Relaxed surfaces of MnGaPt (P63/mmc)

Miller indices refer to the conventional cell with roughly a = 4.3 Å, c = 5.6 Å. A slab's termination, or an adsorbate's site, needn't be the most stable one. Unless it was free, the lattice is the bulk crystal's, which may come from another functional.

A (0001) slab (8 Ga, 8 Mn and 8 Pt atoms, net moment 32.8 μB), relaxed in r2SCAN:
24
Lattice="4.3258 0 0 0 7.4924 0 0 0 25.4349" pbc="T T F"
Mn 0 7.48 7.422
Ga 0 2.526 8.512
Pt 2.163 1.18 8.576
Ga 2.163 6.176 8.589
Pt 0 5.021 8.699
Mn 2.163 3.691 9.772
Mn 0 0.005 10.057
Ga 2.163 1.252 11.334
Pt 0 2.491 11.318
Ga 0 4.985 11.324
Pt 2.163 6.247 11.375
Mn 2.163 3.734 12.641
Mn 0 0.012 12.794
Pt 2.163 1.256 14.117
Ga 0 2.495 14.101
Pt 0 4.991 14.06
Ga 2.163 6.253 14.111
Mn 2.163 3.742 15.378
Mn 0 0.055 15.663
Pt 2.163 6.218 16.736
Ga 0 5.063 16.846
Ga 2.163 1.22 16.923
Pt 0 2.566 16.859
Mn 2.163 3.758 18.013

A (0001) slab (4 Ga, 4 Mn and 4 Pt atoms, net moment 16.7 μB), relaxed in r2SCAN with the first 6 atoms held:
12
Lattice="4.3258 0 0 -2.1629 3.7462 0 0 0 24.0405" pbc="T T F"
Pt 2.163 1.249 9.929
Ga 0 2.497 9.929
Mn 0 0 11.323
Ga 2.163 1.249 12.717
Pt 0 2.497 12.717
Mn 0 0 14.112
Ga 2.163 1.249 7.116
Pt 0 2.497 7.333
Mn 0 0 8.435
Ga 0 2.497 15.453
Pt 2.163 1.249 15.641
Mn 0 0 16.766

A (10-12) slab (10 Ga, 10 Mn and 10 Pt atoms, net moment 42.3 μB), relaxed in r2SCAN:
30
Lattice="4.3258 0 0 0 9.3405 0 0 0 23.9735" pbc="T T F"
Ga 2.163 9.215 7.2
Pt 0 4.565 7.419
Mn 0 1.581 7.524
Mn 2.163 6.314 7.494
Ga 2.163 3.506 7.736
Pt 0 8.135 7.823
Pt 2.163 1.535 9.316
Ga 0 6.215 9.399
Mn 0 3.327 9.765
Mn 2.163 7.998 9.752
Ga 0 0.486 10.095
Pt 2.163 5.195 10.204
Ga 2.163 3.133 11.599
Pt 0 7.856 11.619
Mn 2.163 0.325 11.987
Mn 0 4.996 11.987
Pt 0 2.136 12.354
Ga 2.163 6.859 12.375
Pt 2.163 4.797 13.77
Ga 0 0.165 13.879
Mn 2.163 1.994 14.222
Mn 0 6.664 14.208
Ga 0 3.776 14.575
Pt 2.163 8.457 14.658
Pt 0 1.856 16.151
Ga 2.163 6.485 16.237
Mn 0 8.411 16.45
Mn 2.163 3.677 16.479
Pt 0 5.427 16.555
Ga 2.163 0.777 16.774

A (10-13) slab (28 Ga, 28 Mn and 28 Pt atoms, net moment 117.1 μB), relaxed in r2SCAN:
84
Lattice="8.6515 0 0 2.1629 12.5465 0 0 0 25.9374" pbc="T T F"
Mn 8.648 1.38 7.364
Pt 8.648 4.061 7.603
Pt 4.325 4.361 7.677
Ga 2.256 3.037 7.823
Ga 6.391 3.033 7.828
Mn 2.1 5.856 7.962
Mn 6.547 5.852 7.969
Ga 2.17 8.729 8.177
Ga 6.475 8.709 8.179
Pt 4.321 7.528 8.595
Pt 8.65 7.584 8.647
Mn 4.31 10.36 8.76
Mn 8.667 10.385 8.77
Pt 2.112 0.774 8.949
Pt 6.542 0.775 8.963
Ga 6.489 12.247 9.36
Ga 2.165 12.17 9.543
Mn 4.327 2.431 9.563
Mn 8.647 2.523 9.788
Ga 8.654 5.39 9.838
Ga 4.32 5.417 9.926
Pt 2.153 4.247 10.475
Pt 6.495 4.254 10.469
Mn 2.153 7.067 10.491
Mn 6.498 7.057 10.497
Pt 6.489 9.984 10.5
Pt 2.166 9.911 10.591
Ga 4.349 8.784 11.102
Ga 8.63 8.797 11.12
Mn 4.344 11.659 11.232
Mn 8.639 11.674 11.26
Ga 2.171 1.958 11.432
Ga 6.482 1.98 11.464
Pt 4.33 0.844 11.96
Pt 8.65 0.861 12.012
Mn 4.331 3.715 12.151
Mn 8.642 3.768 12.21
Pt 4.328 6.612 12.337
Pt 8.646 6.611 12.334
Ga 2.162 5.493 12.887
Ga 6.487 5.495 12.912
Mn 2.163 8.315 12.969
Mn 6.489 8.315 12.969
Ga 6.491 11.134 13.026
Ga 2.164 11.136 13.051
Pt 4.331 10.018 13.603
Pt 8.649 10.017 13.6
Mn 2.172 0.314 13.728
Mn 6.483 0.367 13.786
Pt 2.165 3.222 13.925
Pt 6.484 3.238 13.978
Ga 4.332 2.102 14.473
Ga 8.643 2.125 14.506
Mn 4.338 4.955 14.678
Mn 8.634 4.97 14.705
Ga 4.347 7.832 14.817
Ga 8.628 7.845 14.836
Pt 2.16 6.718 15.347
Pt 6.488 6.645 15.437
Mn 2.173 9.562 15.447
Mn 6.48 9.572 15.44
Pt 2.173 12.383 15.463
Pt 6.483 12.375 15.469
Ga 8.658 11.212 16.011
Mn 2.167 1.56 16.15
Ga 4.323 11.239 16.1
Mn 6.488 1.652 16.374
Ga 2.161 4.459 16.395
Ga 6.488 4.382 16.577
Pt 4.272 3.307 16.975
Pt 8.703 3.309 16.988
Mn 4.31 6.244 17.168
Mn 8.667 6.269 17.177
Pt 4.327 9.045 17.291
Pt 8.657 9.101 17.342
Ga 2.156 7.9 17.76
Ga 6.502 7.92 17.759
Mn 2.226 10.773 17.975
Mn 6.43 10.777 17.969
Ga 4.424 1.049 18.109
Ga 8.559 1.046 18.114
Pt 2.166 0.021 18.335
Pt 8.652 12.268 18.26
Mn 2.166 2.703 18.573

A (11-24) slab (18 Ga, 18 Mn and 18 Pt atoms, net moment 75.8 μB), relaxed in r2SCAN:
54
Lattice="7.4924 0 0 0 10.2935 0 0 0 23.6555" pbc="T T F"
Ga 6.142 2.693 7.21
Mn 0.063 5.138 7.187
Ga 1.35 7.84 7.21
Mn 7.429 10.285 7.187
Pt 1.093 2.585 7.372
Pt 6.399 7.732 7.372
Ga 2.578 0.806 8.222
Ga 4.914 5.953 8.222
Pt 5.042 0.75 8.316
Mn 3.66 3.299 8.26
Pt 2.451 5.896 8.316
Mn 3.833 8.445 8.26
Pt 6.169 4.148 9.444
Pt 1.324 9.294 9.444
Mn 0.021 1.49 9.538
Ga 1.227 4.086 9.525
Mn 7.471 6.637 9.538
Ga 6.265 9.232 9.525
Ga 5.003 2.254 10.601
Mn 3.745 4.844 10.638
Ga 2.49 7.4 10.601
Mn 3.748 9.991 10.638
Pt 2.508 2.28 10.719
Pt 4.984 7.427 10.719
Ga 1.241 0.449 11.828
Pt 6.228 0.449 11.828
Mn 0 3.022 11.828
Pt 1.264 5.595 11.828
Ga 6.251 5.595 11.828
Mn 0 8.169 11.828
Pt 4.984 3.764 12.937
Pt 2.508 8.911 12.937
Mn 3.748 1.2 13.018
Mn 3.745 6.347 13.018
Ga 2.49 3.791 13.055
Ga 5.003 8.937 13.055
Ga 6.265 1.959 14.131
Mn 7.471 4.554 14.117
Ga 1.227 7.105 14.131
Mn 0.021 9.701 14.117
Pt 1.324 1.897 14.212
Pt 6.169 7.043 14.212
Pt 5.042 0.148 15.339
Pt 2.451 5.295 15.339
Ga 2.578 0.091 15.434
Mn 3.833 2.746 15.396
Ga 4.914 5.238 15.434
Mn 3.66 7.892 15.396
Pt 6.399 3.459 16.283
Pt 1.093 8.606 16.283
Ga 1.35 3.351 16.445
Ga 6.142 8.498 16.445
Mn 7.429 0.906 16.469
Mn 0.063 6.053 16.469
